Relaxed crystal structures

YFe2Co3 (P6/mmm), relaxed in r2SCAN:
{"group": "P6/mmm", "cell": {"a": 5.045, "c": 3.858}, "sites": [["Y", "1a", 0, 0, 0], ["Co", "3g", 0.5, 0, 0.5], ["Fe", "2c", "1/3", "2/3", 0]]}

ScCo5 (P6/mmm), relaxed in PBE:
{"group": "P6/mmm", "cell": {"a": 4.76, "c": 3.978}, "sites": [["Sc", "1a", 0, 0, 0], ["Co", "3g", 0.5, 0, 0.5], ["Co", "2c", "1/3", "2/3", 0]]}

ZrCo5 (P6/mmm), relaxed in r2SCAN:
{"group": "P6/mmm", "cell": {"a": 4.759, "c": 3.949}, "sites": [["Zr", "1a", 0, 0, 0], ["Co", "3g", 0.5, 0, 0.5], ["Co", "2c", "1/3", "2/3", 0]]}

YCo3Rh2 (P6/mmm), relaxed in PBE:
{"group": "P6/mmm", "cell": {"a": 5.002, "c": 4.234}, "sites": [["Y", "1a", 0, 0, 0], ["Co", "3g", 0.5, 0, 0.5], ["Rh", "2c", "1/3", "2/3", 0]]}
